Relaxed structures: amorphous C90B10 at 3.100 g/cm³

A learned potential made each cell by melting and quenching, and DFT then relaxed it at 0 K.

A cell of the glass, at a fixed density (10 B and 90 C atoms), relaxed in r2SCAN+rVV10:
100
Lattice="8.604 0 0 0 8.604 0 0 0 8.604" pbc="T T T"
C 8.326 1.015 0.149
C 2.087 1.366 0.382
C 6.26 3.224 0.44
C 5.926 7.722 0.391
C 1.626 7.423 0.585
C 2.877 2.447 0.712
C 2.51 3.814 0.7
C 1.231 4.407 0.699
C 5.872 0.651 0.794
C 3.687 4.729 0.75
C 2.376 0.006 0.888
C 3.798 8.216 0.867
C 7.616 3.586 0.995
C 4.511 0.822 1.119
C 4.119 2.103 1.255
C 5.923 5.297 1.354
C 5.229 3.027 1.579
C 3.368 5.909 1.626
C 8.222 6.011 1.598
C 5.728 6.815 1.646
C 8.097 0.956 1.659
C 0.976 5.447 1.669
C 2.004 6.463 1.746
C 4.742 4.394 1.805
B 8.266 2.505 1.912
C 7.279 4.839 1.902
C 4.25 7.115 1.894
C 6.597 0.963 2.034
B 1.853 0.014 2.496
B 1.281 4.131 2.466
C 0.245 0.004 2.585
C 5.954 2.31 2.624
C 3.821 4.978 2.835
C 8.111 7.105 2.813
C 6.528 7.178 2.971
C 2.305 7.182 3.123
C 6.332 0.041 3.162
C 7.065 2.892 3.33
B 0.114 3.265 3.358
C 2.577 4.182 3.397
C 7.385 4.302 3.362
C 3.816 7.21 3.379
C 2.303 1.226 3.565
C 4.984 1.964 3.742
B 2.912 2.67 3.667
C 0.742 0.83 3.81
C 4.408 5.889 3.904
C 5.245 0.572 3.97
C 5.922 6.251 4.166
C 1.666 6.45 4.23
C 0.186 6.601 4.22
C 0.167 2.084 4.402
C 4.205 8.281 4.415
C 6.7 0.593 4.499
C 7.274 2.015 4.535
B 6.838 5.05 4.642
C 3.057 0.536 4.714
C 4.205 2.695 4.73
C 2.304 5.062 4.743
C 8.175 5.637 5.099
C 0.787 0.192 5.175
C 3.78 5.349 5.186
C 2.121 8.308 5.402
C 5.978 7.028 5.526
C 8.472 7.708 5.482
C 7.034 8.146 5.546
C 3.48 1.642 5.641
C 4.562 3.997 5.63
C 4.636 7.653 5.718
C 0.665 1.616 5.777
B 7.061 2.844 5.824
C 6.226 4.148 5.893
C 1.481 4.577 5.979
B 2.093 2.203 6.094
C 2.29 7.152 6.102
C 3.71 6.542 6.183
C 0.315 5.401 6.355
C 4.406 1.27 6.723
C 8.18 2.228 6.726
C 1.688 3.474 6.74
B 0.815 6.957 6.67
C 4.879 8.542 6.936
C 6.057 6.33 6.966
B 6.787 8.563 7.037
C 4.396 3.646 7.07
C 6.608 4.965 7.202
C 4.928 2.304 7.412
C 4.518 6.26 7.453
C 0.556 2.924 7.638
C 8.078 5.106 7.626
C 7.353 1.318 7.663
C 4.434 4.823 8.038
C 6.865 7.244 7.959
C 0.7 7.15 8.226
C 4.59 7.655 8.225
C 6.113 1.944 8.298
C 0.897 1.671 8.419
C 0.021 3.978 8.525
C 5.874 4.59 8.477
C 8.073 6.406 8.571

A cell of the glass, at a fixed density (10 B and 90 C atoms), relaxed in r2SCAN+rVV10:
100
Lattice="8.604 0 0 0 8.604 0 0 0 8.604" pbc="T T T"
C 6.981 1.252 0.063
C 7.8 3.597 0.074
C 6.826 4.926 0.171
C 2.186 7.743 0.224
C 5.901 0.073 0.332
B 8.401 0.701 0.304
C 1.564 2.698 0.357
C 3.6 1.345 0.504
C 3.698 6.011 0.461
C 6.858 7.414 0.509
C 8.386 7.801 0.539
C 1.121 1.276 0.581
C 5.552 3.042 0.781
C 0.97 5.217 0.834
C 2.367 0.48 0.852
C 6.978 2.608 0.865
C 0.557 3.738 0.855
C 2.885 2.603 0.955
C 2.367 5.714 1.328
C 4.829 0.618 1.396
C 7.08 5.437 1.595
C 1.946 7.168 1.619
C 4.645 6.552 1.681
C 6.237 6.714 1.732
C 0.422 7.323 1.843
C 0.005 5.847 1.92
C 3.389 3.309 1.983
C 4.856 3.062 2.141
C 7.594 2.559 2.166
C 4.226 8.009 2.191
C 0.184 3.227 2.262
C 3.03 4.884 2.315
C 2.732 8.296 2.256
C 5.291 1.629 2.619
C 6.835 1.585 2.842
C 6.629 4.737 2.771
C 4.208 5.584 2.795
C 0.068 8.369 2.854
C 5.247 4.353 3.037
C 7.325 0.114 3.123
C 2.544 3.864 3.162
B 6.387 7.486 3.181
C 0.98 3.887 3.348
C 0.268 5.333 3.345
C 4.966 8.086 3.578
C 2.311 0.066 3.7
C 0.912 0.529 3.664
C 4.855 0.97 3.947
C 7.433 5.062 3.899
C 7.301 1.15 4.19
C 3.435 6.289 4.241
C 0.147 1.406 4.438
C 3.367 3.73 4.454
C 4.94 3.978 4.452
C 0.862 6.207 4.525
C 6.935 6.486 4.462
C 2.147 7.195 4.465
C 3.377 0.953 4.593
C 0.915 3.696 4.821
C 4.466 7.316 4.793
C 6.02 1.506 4.953
C 2.957 5.036 5.024
C 5.938 3.026 5.106
B 7.237 4.006 5.061
C 8.218 6.863 5.105
C 0.655 2.448 5.332
B 3.006 2.43 5.286
C 1.466 5.006 5.419
C 5.626 6.49 5.478
C 5.13 5.072 5.669
C 3.674 8.508 5.668
C 2.379 7.653 5.977
C 8.225 7.842 6.056
C 6.069 0.889 6.346
B 5.914 3.964 6.444
B 3.737 5.344 6.381
C 6.865 8.227 6.448
C 7.498 4.307 6.505
C 4.571 0.509 6.812
C 0.423 2.331 6.778
C 2.959 6.59 6.848
C 0.957 8.16 6.766
C 3.033 2.708 6.899
C 5.931 7.114 6.926
B 1.856 5.247 7.001
C 7.77 3.037 7.253
B 0.9 0.99 7.418
C 6.588 1.933 7.41
C 3.062 4.205 7.399
B 7.961 5.544 7.396
C 1.7 2.398 7.487
C 4.07 1.786 7.615
C 4.88 8.002 7.755
C 5.324 2.63 7.906
C 6.817 6.396 7.931
C 0.773 5.793 8.023
C 3.436 7.163 8.138
C 0.875 7.328 8.105
C 4.04 4.796 8.257
B 5.439 4.235 8.41

A cell of the glass, at a fixed density (10 B and 90 C atoms), relaxed in r2SCAN+rVV10:
100
Lattice="8.604 0 0 0 8.604 0 0 0 8.604" pbc="T T T"
C 3.911 1.517 0.165
C 5.056 2.57 0.184
C 2.142 3.805 0.229
C 0.874 1.823 0.378
C 8.571 7.768 0.445
C 6.535 2.235 0.569
B 4.213 8.528 0.631
C 1.391 8.024 0.655
C 8.433 4.04 0.843
C 3.937 4.975 0.811
C 6.825 0.81 0.875
C 1.092 3.127 0.93
C 2.516 4.906 0.966
C 6.41 7.048 0.955
C 1.582 0.817 1.062
C 4.784 3.753 1.135
C 6.121 4.532 1.073
C 5.656 8.409 1.094
C 3.046 1.127 1.229
C 3.513 7.201 1.301
B 7.166 3.383 1.543
C 1.656 5.706 1.635
C 5.888 5.901 1.749
C 7.673 7.519 1.675
C 4.369 6.053 1.831
C 2.08 7.142 1.785
C 0.285 5.185 1.919
C 7.211 0.341 2.313
C 1.299 2.945 2.461
C 5.669 0.258 2.616
C 3.234 1.384 2.637
B 4.387 3.208 2.558
C 8.034 6.386 2.58
B 0.849 1.399 2.742
C 4.755 1.6 2.963
C 2.773 2.812 2.962
C 0.421 4.076 3.033
C 7.491 3.428 3.1
C 6.641 5.892 3.103
C 4.153 5.556 3.182
C 1.745 7.654 3.221
C 2.131 0.539 3.424
C 8.055 0.917 3.468
C 4.905 4.325 3.587
C 6.529 4.477 3.665
C 0.195 7.024 3.688
C 5.436 8.063 3.825
C 7.448 2.246 4.079
C 5.91 6.773 4.109
C 3.311 6.021 4.207
C 0.913 4.582 4.327
C 2.409 6.992 4.346
C 4.656 1.584 4.414
C 8.228 8.246 4.436
C 2.532 2.645 4.483
C 2.023 1.248 4.636
C 4.852 0.3 4.819
C 0.484 5.972 4.786
C 4.455 4.093 4.985
C 1.614 3.676 5.111
C 6.828 4.267 5.125
C 3.952 2.679 5.21
C 6.94 2.743 5.282
B 3.41 5.143 5.4
C 5.577 6.279 5.402
C 1.45 6.928 5.532
B 8.128 5.016 5.589
C 0.609 8.176 5.63
C 5.613 4.8 5.803
C 1.427 0.782 5.892
B 7.736 7.95 5.955
C 5.064 0.033 6.169
C 5.199 7.186 6.486
C 1.306 3.529 6.555
C 6.089 0.795 6.709
C 6.42 2.245 6.671
C 3.806 2.643 6.717
B 0.907 1.954 6.816
C 3.066 5.619 6.829
C 0.178 4.558 6.946
C 1.839 6.536 6.977
C 6.639 7.126 6.987
C 2.351 0.537 7.066
C 7.029 8.534 7.241
C 5.169 2.984 7.304
C 5.448 4.462 7.26
C 3.365 1.419 7.402
B 2.693 3.78 7.363
C 4.194 6.611 7.417
C 0.645 5.869 7.516
C 7.366 2.57 7.889
B 4.281 5.217 7.925
C 2.186 7.834 7.888
C 8.501 1.591 7.993
C 7.84 4.032 8.022
C 6.564 4.848 8.211
C 6.923 6.331 8.217
C 8.385 6.543 8.267
C 7.816 0.314 8.396
C 3.535 7.463 8.391

A cell of the glass, at a fixed density (10 B and 90 C atoms), relaxed in r2SCAN+rVV10:
100
Lattice="8.604 0 0 0 8.604 0 0 0 8.604" pbc="T T T"
C 0.731 0.411 0.004
C 5.497 8.216 0.083
C 4.445 0.682 0.367
C 3.562 4.09 0.41
B 1.815 2.293 0.474
C 4.491 3.17 0.707
C 1.765 5.403 0.749
C 8.138 6.45 0.694
C 7.302 5.069 0.789
C 7.266 2.37 0.902
C 8.189 3.673 0.933
B 8.317 1.239 1.025
C 0.95 6.329 1.168
B 3.953 6.438 1.313
C 3.078 7.84 1.329
C 3.014 5.048 1.443
C 0.639 8.502 1.427
C 6.085 7.879 1.476
B 7.66 7.703 1.647
C 5.439 6.523 1.668
C 1.628 7.452 1.839
C 4.008 0.433 1.91
C 1.883 2.02 2.073
C 5.105 3.083 2.06
C 6.363 5.453 2.091
C 0.665 1.107 2.25
C 6.469 2.359 2.187
C 8.594 3.764 2.424
C 5.355 0.073 2.615
C 3.174 1.432 2.744
C 5.813 4.271 2.752
C 1.433 3.224 2.893
C 2.479 4.478 2.921
C 7.193 3.404 3.05
B 0.115 5.18 2.983
C 6.213 1.273 3.128
C 4.145 2.524 3.181
C 7.69 7.342 3.208
C 7.355 5.93 3.25
C 1.648 7.058 3.343
C 1.506 5.527 3.51
C 0.268 0.647 3.656
C 3.584 3.816 3.872
C 0.383 7.7 3.9
C 2.679 0.645 4.123
C 7.35 0.828 4.105
C 5.212 1.938 4.135
C 5.035 4.388 4.074
C 2.621 7.779 4.116
C 5.338 8.07 4.093
C 6.849 8.01 4.325
C 1.501 2.708 4.351
C 1.294 1.259 4.527
C 7.22 3.327 4.555
C 4.633 6.866 4.644
C 6.908 5.739 4.772
C 5.734 3.236 4.88
B 0.848 4.962 4.927
C 5.345 5.581 4.946
C 4.916 0.684 4.986
B 7.638 1.968 5.102
C 2.753 3.238 5.101
C 3.337 7.012 5.085
C 7.769 4.588 5.204
C 3.474 0.902 5.354
C 0.253 7.285 5.386
C 1.371 3.643 5.499
C 7.311 7.046 5.467
C 1.038 1.021 5.982
C 1.099 6.08 5.958
C 3.314 2.195 6.058
C 2.665 6.333 6.209
C 0.63 8.29 6.333
B 5.406 0.841 6.418
C 5.441 3.555 6.382
C 4.935 5.096 6.368
C 8.396 1.855 6.453
C 2.31 1.3 6.7
C 8.037 4.361 6.669
C 3.462 5.181 6.719
C 0.365 3.192 6.84
C 4.648 2.29 6.874
C 6.871 7.093 6.957
C 0.391 5.55 7.199
B 7.268 1.234 7.402
C 6.536 3.683 7.444
C 5.751 5.978 7.441
C 6.331 8.514 7.388
B 3.39 7.32 7.558
C 0.401 8.01 7.612
C 2.907 4.495 7.739
C 8.236 6.772 7.826
C 1.447 4.741 8.125
C 2.134 1.032 8.194
C 6.509 2.353 8.211
C 6.479 4.901 8.175
C 4.791 6.866 8.254
C 4.92 2.117 8.38
C 0.803 3.4 8.405
C 3.129 8.575 8.523

A cell of the glass, at a fixed density (10 B and 90 C atoms), relaxed in r2SCAN+rVV10:
100
Lattice="8.604 0 0 0 8.604 0 0 0 8.604" pbc="T T T"
B 7.662 6.612 0.046
C 4.257 0.666 0.052
C 0.2 7.747 0.1
C 6.752 0.736 0.236
C 5.469 8.515 0.342
C 5.373 7.126 0.564
C 2.644 3.918 0.686
C 4.193 4.127 0.757
C 6.943 4.275 0.764
C 8.444 2.197 0.925
C 2.251 2.33 0.903
B 3.017 0.965 1.038
C 4.883 2.819 1.011
C 8.144 3.669 0.973
C 2.818 6.934 1.054
C 6.641 6.666 1.243
C 7.437 1.251 1.599
C 4.244 6.672 1.562
C 0.657 7.964 1.596
C 2.266 8.275 1.572
C 6.322 5.25 1.713
C 1.855 5.978 1.717
C 4.657 5.176 1.802
C 1.026 2.359 1.883
C 1.943 4.524 1.892
C 0.568 3.845 2.021
C 5.508 2.689 2.207
C 8.117 0.08 2.312
C 0.856 6.64 2.29
B 6.906 7.555 2.582
C 6.662 1.962 2.728
C 3.123 8.46 2.725
C 4.249 7.608 2.813
C 6.992 5.057 3.058
C 8.31 4.127 3.193
C 2.656 4.195 3.175
C 4.1 4.562 3.15
C 1.231 1.697 3.286
C 5.031 3.434 3.376
C 5.596 8.234 3.389
C 0.033 0.393 3.647
C 7.403 6.433 3.589
B 2.54 0.77 3.736
B 5.652 1.175 3.677
C 0.294 6.415 3.651
C 7.645 2.796 3.767
C 6.031 4.423 4.019
B 2.107 2.822 4.071
C 8.495 1.654 4.337
C 0.459 4.923 4.25
C 1.854 4.373 4.388
C 4.708 5.275 4.367
B 4.391 6.848 4.402
C 0.601 7.763 4.443
C 4.672 2.365 4.458
C 3.329 1.844 4.554
C 6.983 3.627 4.9
C 5.736 7.616 4.865
C 1.982 8.33 4.873
C 6.902 6.7 4.976
C 3.14 7.369 5.402
C 8.142 4.595 5.481
C 2.58 4.772 5.618
C 2.534 1.94 5.707
C 4.179 4.672 5.656
B 8.384 7.454 5.826
C 1.603 0.83 5.946
C 0.104 1.407 5.887
C 4.819 3.135 5.854
C 6.263 2.901 5.951
C 7.342 5.824 5.978
C 5.361 8.43 6.04
C 2.36 6.21 6.124
C 4.055 8.133 6.386
C 7.793 0.27 6.512
C 6.328 0.844 6.487
C 0.346 3.967 6.657
C 1.938 3.983 6.75
C 0.953 6.614 6.7
C 8.39 2.596 6.999
C 2.616 2.675 6.986
C 4.372 5.42 7.096
C 4.176 2.914 7.252
C 6.894 2.925 7.262
C 1.991 0.383 7.373
C 6.897 5.785 7.423
B 0.722 5.199 7.544
C 3.01 5.895 7.471
B 5.455 6.449 7.587
C 3.41 8.444 7.629
C 6.209 1.695 7.804
C 1.371 7.607 7.785
C 4.761 4.245 7.937
C 6.397 4.231 7.987
C 8.084 0.352 8.065
C 1.792 1.754 8.073
C 2.132 4.76 8.057
C 0.259 1.754 8.179
C 2.762 7.121 8.221
C 4.833 2.01 8.277

A cell of the glass, at a fixed density (10 B and 90 C atoms), relaxed in r2SCAN+rVV10:
100
Lattice="8.604 0 0 0 8.604 0 0 0 8.604" pbc="T T T"
C 0.558 4.152 0.032
C 5.377 0.436 0.202
C 4.897 7.62 0.29
C 6.167 6.834 0.523
C 4.396 4.859 0.609
C 1.239 1.397 0.927
C 2.689 1.796 0.924
C 3.273 5.883 0.987
C 7.238 7.992 1.115
C 5.302 2.64 1.167
C 7.015 4.536 1.185
C 5.79 5.48 1.176
C 3.864 7.258 1.248
C 1.146 8.433 1.322
C 8.551 7.534 1.443
C 4.988 1.147 1.487
C 7.669 1.953 1.513
C 2.99 3.148 1.587
C 0.698 3.909 1.575
C 4.326 3.59 1.736
C 3.563 0.976 1.888
C 0.453 2.373 1.887
B 6.647 3.071 1.875
C 8.214 4.929 2.023
C 3.272 8.154 2.011
C 0.278 6.342 2.058
C 7.245 0.599 2.277
C 2.064 4.062 2.274
C 2.706 5.493 2.335
C 5.841 0.784 2.571
C 5.389 5.576 2.621
C 1.979 7.965 2.647
C 1.612 6.489 2.786
C 4.723 4.284 3.085
C 3.996 5.544 3.221
C 0.939 2.265 3.296
B 3.062 1.375 3.418
B 7.839 5.562 3.353
C 6.453 2.894 3.466
C 6.41 6.083 3.568
C 7.81 0.641 3.739
C 5.61 1.441 3.747
C 1.919 3.176 3.655
C 1.93 0.316 3.996
C 6.08 7.396 4.114
C 0.587 1.145 4.198
C 5.584 3.783 4.218
C 1.504 5.997 4.169
C 6.963 1.785 4.274
C 4.29 1.403 4.352
C 0.301 5.436 4.485
C 4.76 7.557 4.491
C 4.023 6.266 4.553
C 7.252 8.119 4.688
B 6.221 5.129 4.907
B 8.436 7.166 5.042
C 2.651 5.993 5.116
C 4.175 0.048 5.211
C 2.308 3.372 5.157
C 2.65 8.495 5.467
C 5.188 3.309 5.638
C 2.994 4.566 5.576
C 0.249 1.776 5.687
C 7.318 1.898 5.692
C 4.408 2.084 5.661
C 0.1 4.665 5.731
C 4.983 5.689 5.721
B 0.845 3.299 6.014
C 7.218 4.578 6.005
B 6.719 0.409 6.086
C 2.96 2.3 6.135
C 2.218 7.138 6.107
C 5.073 0.849 6.309
C 6.676 3.152 6.323
C 4.308 4.447 6.252
C 0.681 7.096 6.302
C 2.335 0.959 6.538
C 0.832 0.953 6.873
C 0.321 5.73 6.902
C 5.252 6.589 6.868
C 7.443 5.416 7.315
C 0.337 8.137 7.296
C 7.322 8.16 7.346
C 2.801 7.117 7.506
C 2.721 3.056 7.595
C 6.621 6.684 7.607
C 4.299 7.161 7.613
C 1.196 3.125 7.71
C 4.765 1.251 7.76
C 6.783 2.96 7.848
B 3.217 1.37 7.866
B 4.185 3.925 7.864
C 0.55 1.766 8.134
C 1.144 5.394 8.08
C 5.293 2.74 8.241
C 7.541 4.268 8.394
C 2.286 6.06 8.429
B 1.499 7.778 8.443
C 6.944 0.341 8.559
C 7.634 1.749 8.567
